Relaxed crystal structures

TmNi4In (F-43m), relaxed in PBE:
{"group": "F-43m", "cell": {"a": 7.018}, "sites": [["Tm", "4a", 0, 0, 0], ["Ni", "16e", 0.6243, 0.6243, 0.6243], ["In", "4c", 0.25, 0.25, 0.25]]}

TmNi2B2C (I4/mmm), relaxed in PBE:
{"group": "I4/mmm", "cell": {"a": 3.494, "c": 10.508}, "sites": [["Tm", "2a", 0, 0, 0], ["Ni", "4d", 0, 0.5, 0.25], ["B", "4e", 0, 0, 0.3581], ["C", "2b", 0, 0, 0.5]]}

TmNi4B (P6/mmm), relaxed in PBE:
{"group": "P6/mmm", "cell": {"a": 4.946, "c": 6.942}, "sites": [["Tm", "1a", 0, 0, 0], ["Tm", "1b", 0, 0, 0.5], ["Ni", "2c", "1/3", "2/3", 0], ["Ni", "6i", 0.5, 0, 0.292], ["B", "2d", "1/3", "2/3", 0.5]]}

TmNi2Al3 (P6/mmm), relaxed in PBE:
{"group": "P6/mmm", "cell": {"a": 8.972, "c": 4.059}, "sites": [["Tm", "1a", 0, 0, 0], ["Tm", "2d", "1/3", "2/3", 0.5], ["Ni", "6l", 0.1815, 0.363, 0], ["Al", "3f", 0.5, 0, 0], ["Al", "6k", 0.2975, 0, 0.5]]}

TmNi2Be3 (P6/mmm), relaxed in PBE:
{"group": "P6/mmm", "cell": {"a": 4.805, "c": 3.615}, "sites": [["Tm", "1a", 0, 0, 0], ["Ni", "2c", "1/3", "2/3", 0], ["Be", "3g", 0.5, 0, 0.5]]}

TmNi3Be2 (P6/mmm), relaxed in PBE:
{"group": "P6/mmm", "cell": {"a": 4.974, "c": 3.408}, "sites": [["Tm", "1a", 0, 0, 0], ["Be", "2c", "1/3", "2/3", 0], ["Ni", "3g", 0.5, 0, 0.5]]}

Tm2Ni8Be9 (R-3m), relaxed in PBE:
{"group": "R-3m", "cell": {"a": 8.068, "c": 10.98}, "sites": [["Tm", "6c", 0, 0, 0.3483], ["Ni", "6c", 0, 0, 0.1019], ["Be", "9d", 0.5, 0, 0.5], ["Be", "18f", 0.2778, 0, 0], ["Ni", "18h", 0.5062, 0.4938, 0.1452]]}

Tm2Ni9Be8 (R-3m), relaxed in PBE:
{"group": "R-3m", "cell": {"a": 8.265, "c": 10.8}, "sites": [["Tm", "6c", 0, 0, 0.3497], ["Be", "6c", 0, 0, 0.1019], ["Ni", "9d", 0.5, 0, 0.5], ["Be", "18f", 0.285, 0, 0], ["Ni", "18h", 0.5034, 0.4966, 0.1528]]}

TmNi3BeB (P6/mmm), relaxed in PBE:
{"group": "P6/mmm", "cell": {"a": 4.98, "c": 6.526}, "sites": [["Tm", "1a", 0, 0, 0], ["Tm", "1b", 0, 0, 0.5], ["Be", "2c", "1/3", "2/3", 0], ["Ni", "6i", 0.5, 0, 0.2763], ["B", "2d", "1/3", "2/3", 0.5]]}

TmNi2B2 (C2/c), relaxed in PBE:
{"group": "C2/c", "cell": {"a": 8.354, "b": 5.192, "c": 6.863, "beta": 126.88}, "sites": [["Tm", "4e", 0, 0.1173, 0.25], ["Ni", "8f", 0.128, 0.5945, 0.2004], ["B", "8f", 0.1694, 0.6747, 0.5226]]}

TmNi4Be4 (I4/mmm), relaxed in PBE:
{"group": "I4/mmm", "cell": {"a": 3.657, "c": 15.184}, "sites": [["Tm", "2a", 0, 0, 0], ["Ni", "4e", 0, 0, 0.4206], ["Ni", "4e", 0, 0, 0.253], ["Be", "8g", 0, 0.5, 0.1631]]}

TmCoNi2Be2 (Cmmm), relaxed in PBE:
{"group": "Cmmm", "cell": {"a": 4.945, "b": 8.714, "c": 3.363}, "sites": [["Tm", "2a", 0, 0, 0], ["Be", "4i", 0, 0.3371, 0], ["Co", "2c", 0.5, 0, 0.5], ["Ni", "4f", 0.25, 0.25, 0.5]]}

TmNi4B4 (P42/nmc), relaxed in PBE:
{"group": "P4_2/nmc", "origin": 1, "cell": {"a": 5.032, "c": 7.005}, "sites": [["Tm", "2b", 0, 0, 0.5], ["Ni", "8g", 0, 0.2509, 0.1349], ["B", "8g", 0, 0.3285, 0.8401]]}

TmFeNi3B4 (Pmn21), relaxed in PBE:
{"group": "Pmn2_1", "cell": {"a": 4.982, "b": 7.007, "c": 5.047}, "sites": [["Tm", "2a", 0, 0.2505, 0], ["Fe", "2a", 0, 0.8843, 0.2428], ["Ni", "2a", 0, 0.8878, 0.747], ["Ni", "4b", 0.2512, 0.6142, 0.0008], ["B", "2a", 0, 0.5976, 0.3303], ["B", "2a", 0, 0.5909, 0.6722], ["B", "4b", 0.3237, 0.9127, -0.0023]]}
